Relaxed structures: I41/amd HfSiO4(100) on I4/mcm TlSe(110)

2 cells of HfSiO4(100) on 2 of TlSe(110), with [010] along [1-1-1]; the film is strained by +4.4% and −1.9% in the plane and −0.3% along its normal. The learned potential PET-MAD placed the film on the substrate, for up to three pairs of terminations. DFT then relaxed up to 6 Å on each side of the interface, with the rest of the substrate held and the rest of the film rigid, and the same atoms of each slab alone.

The interface (24 Hf, 96 O, 32 Se, 24 Si and 32 Tl atoms), relaxed in r2SCAN+rVV10:
208
Lattice="6.6879 0 0 0.7206 11.9709 0 0 0 56" pbc="T T F"
Tl 2.736 4.391 6.606
Tl 6.44 10.376 6.606
Se 4.293 1.482 7.074
Se 1.309 7.468 7.074
Tl 3.198 0.107 9.092
Tl 5.329 2.881 9.102
Se 4.331 5.427 9.137
Tl 6.902 6.093 9.092
Tl 2.345 8.866 9.102
Se 1.348 11.412 9.137
Se 1.212 3.537 9.174
Se 4.916 9.523 9.174
Se 4.264 1.488 11.155
Se 1.28 7.473 11.155
Tl 0.926 1.496 12.015
Tl 2.778 4.489 12.015
Tl 4.63 7.482 12.015
Tl 6.482 10.475 12.015
Se 6.122 4.489 12.814
Se 3.138 10.475 12.814
Tl 3.344 0 14.858
Se 6.008 0.42 14.858
Se 2.532 2.572 14.858
Tl 5.196 2.993 14.858
Tl 0.36 5.986 14.858
Se 3.025 6.406 14.858
Se 6.236 8.558 14.858
Tl 2.212 8.978 14.858
Se 6.122 4.489 16.903
Se 3.138 10.475 16.903
Tl 0.926 1.496 17.702
Tl 2.778 4.489 17.702
Tl 4.63 7.482 17.702
Tl 6.482 10.475 17.702
Se 4.27 1.496 18.501
Se 1.286 7.482 18.501
Tl 3.344 0 20.545
Tl 5.196 2.993 20.545
Se 1.173 3.413 20.545
Se 4.384 5.565 20.545
Tl 0.36 5.986 20.545
Tl 2.212 8.978 20.545
Se 4.877 9.399 20.545
Se 1.4 11.55 20.545
Se 4.27 1.496 22.59
Se 1.286 7.482 22.59
Tl 0.93 1.499 23.384
Tl 2.78 4.489 23.413
Tl 4.634 7.485 23.37
Tl 6.477 10.483 23.415
Se 6.116 4.476 24.336
Se 3.133 10.479 24.338
Se 5.963 0.404 26.191
Se 2.562 2.573 26.196
Se 2.985 6.407 26.176
Se 6.258 8.541 26.185
Tl 2.177 8.995 26.346
Tl 5.176 2.995 26.368
Tl 0.379 5.953 26.355
Tl 4.069 11.952 26.379
Se 6.098 4.481 28.476
Se 3.143 10.461 28.478
Tl 0.913 1.486 28.612
Tl 4.614 7.468 28.602
O 2.652 1.027 30.602
O 5.856 1.93 30.601
O 2.884 6.984 30.626
O 6.343 7.942 30.626
O 1.451 3.305 31.645
O 1.089 11.622 31.644
Si 5.837 0.74 31.689
Si 2.671 2.217 31.69
O 3.863 3.381 31.675
Hf 6.056 3.672 31.748
O 0.725 5.611 31.715
O 4.995 5.633 31.681
Si 6.235 6.736 31.701
Si 2.992 8.191 31.701
O 1.814 9.315 31.714
O 4.233 9.293 31.681
Hf 3.172 11.255 31.746
O 5.366 11.547 31.675
Hf 2.795 5.292 31.839
Hf 6.432 9.635 31.838
O 2.61 1.194 32.991
O 5.896 1.762 32.991
O 2.954 7.175 33.011
O 6.272 7.753 33.011
O 6.105 4.117 33.811
O 2.751 4.822 33.841
O 6.475 10.105 33.84
O 3.122 10.809 33.81
O 0.389 0.294 35.038
O 4.611 0.31 35.036
Hf 2.546 0.729 35.029
Hf 5.96 2.226 35.029
O 3.895 2.646 35.036
O 1.429 2.661 35.038
Si 2.686 3.711 35.044
Si 6.176 5.218 35.026
O 0.745 6.276 35.041
O 4.969 6.292 35.035
Hf 2.905 6.72 35.048
Hf 6.321 8.206 35.048
O 4.257 8.635 35.035
O 1.794 8.651 35.04
Si 3.05 9.709 35.025
Si 6.541 11.215 35.044
O 6.086 4.144 36.248
O 2.781 4.796 36.248
O 6.446 10.13 36.248
O 3.141 10.782 36.248
O 2.565 1.15 37.094
O 5.938 1.805 37.094
O 2.926 7.135 37.094
O 6.298 7.79 37.094
Si 5.84 0.719 38.304
Si 2.665 2.236 38.304
O 1.467 3.314 38.305
O 3.924 3.292 38.306
Hf 6.073 3.712 38.305
Hf 2.792 5.226 38.305
O 0.712 5.629 38.303
O 4.942 5.647 38.306
Si 6.201 6.704 38.304
Si 3.026 8.222 38.304
O 1.827 9.299 38.305
O 4.284 9.277 38.306
Hf 6.433 9.698 38.305
Hf 3.153 11.211 38.305
O 1.073 11.615 38.303
O 5.303 11.633 38.306
O 2.562 1.152 39.516
O 5.944 1.804 39.516
O 2.922 7.137 39.516
O 6.305 7.789 39.516
O 6.089 4.142 40.362
O 2.774 4.798 40.362
O 6.45 10.128 40.362
O 3.135 10.783 40.362
O 0.4 0.299 41.573
O 4.631 0.321 41.572
Hf 2.549 0.72 41.573
Hf 5.956 2.233 41.573
O 3.876 2.637 41.571
O 1.418 2.654 41.573
Si 2.677 3.712 41.572
Si 6.189 5.229 41.572
O 0.76 6.284 41.573
O 4.991 6.306 41.572
Hf 2.909 6.705 41.573
Hf 6.316 8.219 41.573
O 1.779 8.64 41.573
O 4.236 8.622 41.571
Si 3.037 9.697 41.572
Si 6.55 11.214 41.572
O 6.086 4.144 42.783
O 2.781 4.796 42.783
O 6.446 10.13 42.783
O 3.141 10.782 42.783
O 2.565 1.15 43.629
O 5.938 1.805 43.629
O 2.926 7.135 43.629
O 6.298 7.79 43.629
Si 5.848 0.726 44.842
Si 2.657 2.228 44.843
O 1.452 3.303 44.835
O 3.912 3.283 44.843
Hf 6.073 3.733 44.847
Hf 2.791 5.206 44.847
O 0.724 5.637 44.835
O 4.953 5.657 44.845
Si 6.208 6.712 44.842
Si 3.017 8.213 44.843
O 1.813 9.289 44.835
O 4.272 9.269 44.843
Hf 6.433 9.718 44.847
Hf 3.152 11.191 44.847
O 1.085 11.623 44.835
O 5.313 11.642 44.845
O 2.575 1.119 46.046
O 5.928 1.835 46.045
O 2.935 7.105 46.046
O 6.288 7.821 46.045
O 6.139 4.197 46.89
O 2.724 4.744 46.89
O 6.499 10.182 46.89
O 3.085 10.729 46.89
Hf 2.534 0.631 48.062
Hf 5.972 2.32 48.062
Hf 2.895 6.617 48.062
Hf 6.332 8.305 48.062
O 4.611 0.322 48.228
O 0.331 0.365 48.248
O 1.488 2.589 48.249
O 3.897 2.634 48.223
Si 2.694 3.741 48.232
Si 6.173 5.198 48.233
O 4.971 6.308 48.228
O 0.692 6.351 48.248
O 1.848 8.575 48.249
O 4.257 8.619 48.223
Si 3.054 9.726 48.232
Si 6.534 11.184 48.233
O 6.112 3.983 49.285
O 2.757 4.955 49.285
O 6.472 9.969 49.285
O 3.117 10.941 49.285

The strained slab of I41/amd HfSiO4(100) alone (24 Hf, 96 O and 24 Si atoms), relaxed in r2SCAN+rVV10:
144
Lattice="6.6879 0 0 0.7206 11.9709 0 0 0 32" pbc="T T F"
O 2.581 0.98 6.661
O 5.918 1.966 6.661
O 2.941 6.966 6.661
O 6.278 7.951 6.661
Si 5.856 0.745 7.711
Si 2.643 2.201 7.71
O 1.443 3.312 7.715
O 3.849 3.354 7.698
O 0.728 5.62 7.716
O 5.01 5.577 7.698
Si 6.216 6.731 7.711
Si 3.003 8.187 7.71
O 1.803 9.298 7.715
O 4.209 9.34 7.698
O 1.088 11.605 7.716
O 5.37 11.563 7.698
Hf 6.055 3.629 7.875
Hf 2.803 5.302 7.875
Hf 6.416 9.614 7.875
Hf 3.163 11.288 7.875
O 2.608 1.201 9.051
O 5.889 1.746 9.051
O 2.969 7.186 9.051
O 6.25 7.731 9.051
O 6.1 4.105 9.893
O 2.758 4.827 9.893
O 6.46 10.09 9.893
O 3.118 10.812 9.893
O 0.383 0.286 11.095
O 4.607 0.304 11.098
Hf 2.544 0.735 11.096
Hf 5.954 2.212 11.096
O 3.89 2.643 11.098
O 1.426 2.661 11.095
Si 2.683 3.715 11.096
Si 6.175 5.217 11.096
O 0.743 6.271 11.095
O 4.967 6.289 11.098
Hf 2.904 6.72 11.096
Hf 6.314 8.197 11.096
O 1.786 8.646 11.095
O 4.25 8.628 11.098
Si 3.043 9.7 11.096
Si 6.535 11.203 11.096
O 6.082 4.14 12.31
O 2.776 4.792 12.309
O 6.442 10.126 12.31
O 3.137 10.778 12.309
O 2.561 1.145 13.156
O 5.934 1.801 13.156
O 2.921 7.131 13.156
O 6.294 7.786 13.156
Si 5.836 0.715 14.366
Si 2.661 2.232 14.366
O 1.463 3.309 14.366
O 3.92 3.287 14.367
Hf 6.069 3.708 14.367
Hf 2.788 5.222 14.367
O 0.708 5.625 14.365
O 4.938 5.643 14.367
Si 6.197 6.7 14.366
Si 3.021 8.217 14.366
O 1.823 9.295 14.366
O 4.28 9.273 14.367
Hf 6.429 9.694 14.367
Hf 3.148 11.207 14.367
O 1.068 11.611 14.365
O 5.299 11.628 14.367
O 2.557 1.147 15.578
O 5.94 1.8 15.577
O 2.918 7.133 15.578
O 6.301 7.785 15.577
O 6.085 4.138 16.423
O 2.77 4.794 16.423
O 6.446 10.124 16.423
O 3.13 10.779 16.423
O 0.396 0.295 17.635
O 4.627 0.317 17.634
Hf 2.545 0.715 17.634
Hf 5.952 2.229 17.634
O 3.872 2.632 17.633
O 1.414 2.65 17.635
Si 2.672 3.708 17.634
Si 6.185 5.225 17.634
O 0.756 6.28 17.635
O 4.987 6.302 17.634
Hf 2.905 6.701 17.634
Hf 6.312 8.214 17.634
O 1.775 8.636 17.635
O 4.232 8.618 17.633
Si 3.033 9.693 17.634
Si 6.545 11.21 17.634
O 6.082 4.14 18.845
O 2.776 4.792 18.845
O 6.442 10.126 18.845
O 3.137 10.778 18.845
O 2.561 1.145 19.691
O 5.934 1.801 19.691
O 2.921 7.131 19.691
O 6.294 7.786 19.691
Si 5.843 0.722 20.904
Si 2.653 2.224 20.904
O 1.448 3.299 20.897
O 3.908 3.279 20.904
Hf 6.069 3.729 20.909
Hf 2.787 5.202 20.908
O 0.72 5.633 20.896
O 4.948 5.652 20.907
Si 6.204 6.708 20.904
Si 3.013 8.209 20.904
O 1.808 9.284 20.897
O 4.268 9.264 20.904
Hf 6.429 9.714 20.909
Hf 3.147 11.187 20.908
O 1.08 11.619 20.896
O 5.309 11.638 20.907
O 2.571 1.115 22.107
O 5.923 1.831 22.107
O 2.931 7.101 22.107
O 6.284 7.816 22.107
O 6.135 4.193 22.951
O 2.72 4.739 22.951
O 6.495 10.178 22.951
O 3.08 10.725 22.951
Hf 2.53 0.627 24.123
Hf 5.968 2.316 24.124
Hf 2.89 6.612 24.123
Hf 6.328 8.301 24.124
O 4.607 0.318 24.289
O 0.327 0.361 24.309
O 1.484 2.585 24.311
O 3.893 2.629 24.284
Si 2.69 3.736 24.293
Si 6.169 5.194 24.294
O 0.688 6.346 24.309
O 4.967 6.304 24.289
O 1.844 8.57 24.311
O 4.253 8.615 24.284
Si 3.05 9.722 24.293
Si 6.529 11.18 24.294
O 6.107 3.979 25.347
O 2.753 4.951 25.347
O 6.468 9.964 25.347
O 3.113 10.936 25.347
